Relaxed structures from a DFT study of these cases:
- tricarbonyl(cycloheptatriene)molybdenum adsorbed on a full inhibitor layer of butanal (bound by butanal → C4H8O*; 0.9 per nm²) on amorphous Si3N4 with 4.3 NH2 and 4.3 NH per nm²
- the reaction Mo(cht)(CO)3 → Mo(cht)(CO)2* + CO (Mo(cht)(CO)3 = tricarbonyl(cycloheptatriene)molybdenum) at a full inhibitor layer of butanal (bound by butanal → C4H8O*; 0.9 per nm²) on amorphous Si3N4 with 4.3 NH2 and 4.3 NH per nm²

They can include metastable forms and reference structures, such as a clean host or a free molecule. Learned potentials proposed many of the starting structures, and made any amorphous part.

A slab (C4H36N46OSi31), relaxed in r2SCAN+rVV10 with the first 39 atoms held:
118
Lattice="10.7284 0 0 0.5929 10.8538 0 0 0 27.5" pbc="T T F"
H 2.188 4.547 6
H 5.754 2.33 6.18
H 10.494 4.261 6.169
H 3.997 7.335 6.398
H 6.981 8.052 6.417
H 3.483 2.948 6.589
H 6.258 10.457 6.727
H 5.228 4.859 6.786
Si 1.007 4.577 6.898
H 1.956 8.568 7.009
H 10.335 1.802 7.178
N 3.734 6.919 7.282
Si 5.192 1.868 7.478
N 3.711 2.662 7.536
N 8.811 6.255 7.483
H 2.967 10.382 7.474
N 5.474 0.144 7.553
H 8.732 0.884 7.605
H 11.187 8.916 7.608
N 0.959 6.191 7.706
Si 7.428 7.49 7.714
N 8.138 0.096 7.828
Si 4.791 5.75 7.882
Si 2.231 7.385 7.867
N 10.335 8.554 8.019
N 1.193 3.546 8.275
Si 10.277 6.88 8.401
N 3.258 10.443 8.433
Si 10.619 2.415 8.501
N 6.178 6.616 8.522
Si 6.697 0.455 8.707
N 6.376 2.136 8.839
Si 2.889 3.427 8.774
Si 9.291 9.658 8.783
Si 8.696 4.95 8.914
N 7.897 8.588 8.904
N 9.094 3.269 8.985
N 3.942 4.813 9.137
N 2.371 7.853 9.543
Si 2.232 0.799 9.609
N 0.521 1.126 9.6
Si 3.457 9.266 9.64
Si 7.494 3.033 9.837
N 9.8 5.988 9.796
N 7.274 4.748 9.891
N 4.975 8.681 9.949
N 3.066 2.262 9.998
Si 6.62 8.945 9.986
Si 6.382 6.187 10.204
N 7.132 10.541 10.319
N 9.727 10.455 10.332
Si 3.887 5.093 10.815
N 3.325 10.557 10.821
Si 10.558 0.224 11.016
Si 1.992 7.107 11.134
N 6.847 7.646 11.14
N 4.97 6.274 11.194
N 2.28 5.37 11.287
N 7.79 2.462 11.454
Si 10.048 5.781 11.459
Si 8.442 10.292 11.465
Si 3.647 2.459 11.618
N 4.632 3.801 11.597
Si 4.832 7.955 11.58
N 10.523 4.143 11.814
N 0.413 7.077 11.836
N 3.126 8.051 12.07
N 0.872 9.695 12.081
N 4.748 1.261 12.174
N 8.861 8.784 12.192
Si 4.344 10.73 12.247
N 10.49 1.406 12.292
Si 9.438 2.808 12.263
Si 1.449 4.287 12.41
Si 6.452 1.747 12.517
H 5.035 4.08 12.482
N 8.704 6.043 12.484
Si 7.822 7.479 12.543
N 2.235 2.735 12.602
Si 10.485 8.493 12.584
N 5.233 9.311 12.652
N 7.337 0.312 12.844
H 6.191 9.588 12.842
Si 2.304 9.317 12.984
H 8.482 5.282 13.119
N 2.384 0.048 13.328
Si 1.285 1.426 13.252
H 8.071 10.754 13.754
N 6.218 2.743 13.889
N 8.993 3.282 13.875
N 1.479 4.979 13.996
N 6.918 7.39 13.989
H 6.785 3.552 14.084
H 0.822 5.728 14.178
H 6.16 8.015 14.216
O 10.35 8.344 14.237
H 5.303 2.782 14.31
H 8.474 2.624 14.442
H 9.8 3.604 14.398
H 2.207 7.489 14.41
N 1.961 8.474 14.447
H 1.448 4.297 14.743
H 7.429 7.11 14.814
N 0.784 1.781 14.867
H 10.564 1.529 15.104
C 0.711 8.695 15.103
H 0.623 9.773 15.316
H 1.413 1.447 15.585
H 0.696 6.848 16.163
C 0.572 7.914 16.394
H 10.277 8.04 16.761
H 2.586 8.228 17.063
C 1.574 8.332 17.461
H 1.44 9.398 17.681
H 1.576 6.456 18.543
C 1.426 7.52 18.741
H 0.428 7.637 19.17
H 2.153 7.823 19.496

A slab (C13H44MoN46O3Si31), relaxed in r2SCAN+rVV10 with the first 39 atoms held:
138
Lattice="10.7284 0 0 0.5929 10.8538 0 0 0 27.5" pbc="T T F"
H 2.188 4.547 6
H 5.754 2.33 6.18
H 10.494 4.261 6.169
H 3.997 7.335 6.398
H 6.981 8.052 6.417
H 3.483 2.948 6.589
H 6.258 10.457 6.727
H 5.228 4.859 6.786
Si 1.007 4.577 6.898
H 1.956 8.568 7.009
H 10.335 1.802 7.178
N 3.734 6.919 7.282
Si 5.192 1.868 7.478
N 3.711 2.662 7.536
N 8.811 6.255 7.483
H 2.967 10.382 7.474
N 5.474 0.144 7.553
H 8.732 0.884 7.605
H 11.187 8.916 7.608
N 0.959 6.191 7.706
Si 7.428 7.49 7.714
N 8.138 0.096 7.828
Si 4.791 5.75 7.882
Si 2.231 7.385 7.867
N 10.335 8.554 8.019
N 1.193 3.546 8.275
Si 10.277 6.88 8.401
N 3.258 10.443 8.433
Si 10.619 2.415 8.501
N 6.178 6.616 8.522
Si 6.697 0.455 8.707
N 6.376 2.136 8.839
Si 2.889 3.427 8.774
Si 9.291 9.658 8.783
Si 8.696 4.95 8.914
N 7.897 8.588 8.904
N 9.094 3.269 8.985
N 3.942 4.813 9.137
N 2.371 7.853 9.543
Si 2.221 0.798 9.608
N 0.508 1.113 9.593
Si 3.457 9.265 9.636
Si 7.498 3.03 9.838
N 9.797 5.993 9.798
N 7.273 4.745 9.885
N 4.978 8.677 9.937
N 3.053 2.261 9.998
Si 6.624 8.944 9.984
Si 6.392 6.185 10.2
N 9.721 10.421 10.348
N 7.132 10.537 10.328
Si 3.887 5.104 10.821
N 3.318 10.554 10.82
Si 10.548 0.216 11.023
Si 1.977 7.111 11.137
N 6.894 7.635 11.113
N 4.986 6.282 11.208
N 2.277 5.379 11.293
N 7.797 2.464 11.452
Si 10.046 5.779 11.459
Si 8.437 10.287 11.487
Si 3.634 2.468 11.62
N 4.618 3.808 11.596
Si 4.812 7.966 11.563
N 10.522 4.152 11.82
N 0.397 7.083 11.852
N 3.122 8.064 12.05
N 0.847 9.696 12.111
N 4.75 1.274 12.168
Si 4.352 10.742 12.235
N 10.499 1.408 12.279
Si 9.455 2.805 12.271
N 8.851 8.803 12.304
Si 1.445 4.291 12.424
Si 6.454 1.767 12.514
H 5.053 4.035 12.484
N 8.678 6.014 12.471
Si 7.838 7.469 12.526
N 2.223 2.739 12.607
N 5.25 9.318 12.618
Si 10.49 8.48 12.669
H 6.207 9.605 12.8
N 7.314 0.317 12.851
Si 2.3 9.337 12.962
H 8.529 5.304 13.179
N 2.402 0.049 13.322
Si 1.283 1.414 13.276
N 6.194 2.821 13.832
H 8.152 10.83 13.768
N 9.031 3.22 13.889
N 1.454 4.976 14.007
N 6.931 7.376 14.029
H 6.096 7.962 14.087
H 6.939 3.377 14.224
H 6.602 6.422 14.167
H 0.766 5.672 14.261
H 2.279 7.476 14.314
O 10.368 8.27 14.328
H 9.628 3.853 14.407
N 1.985 8.445 14.383
H 8.662 2.52 14.517
H 5.416 2.663 14.452
H 1.61 4.34 14.777
N 0.794 1.556 14.899
H 10.776 2.149 15.217
C 0.804 8.58 15.164
H 4.141 9.5 15.259
H 6.423 10.558 15.324
H 0.676 9.629 15.461
H 1.45 1.325 15.629
C 4.935 9.044 15.838
H 3.9 7.231 15.947
H 1.47 6.791 16.122
C 6.136 9.831 16.084
C 8.624 5.928 16.232
Mo 7.836 7.633 16.206
C 4.81 7.758 16.231
O 9.157 4.872 16.298
C 0.897 7.689 16.388
H 10.635 7.343 16.674
C 5.829 6.985 16.936
H 5.664 5.912 16.953
H 2.452 8.947 17.18
C 6.797 9.825 17.271
H 7.629 10.504 17.428
C 1.574 8.411 17.55
C 8.834 7.937 17.831
H 0.884 9.162 17.945
C 6.556 7.533 18.044
H 2.725 6.736 18.3
C 6.31 8.978 18.423
H 5.242 9.165 18.604
C 1.987 7.457 18.661
H 6.848 6.854 18.839
O 9.398 8.087 18.839
H 1.125 6.902 19.036
H 6.861 9.225 19.329
H 2.431 7.993 19.502
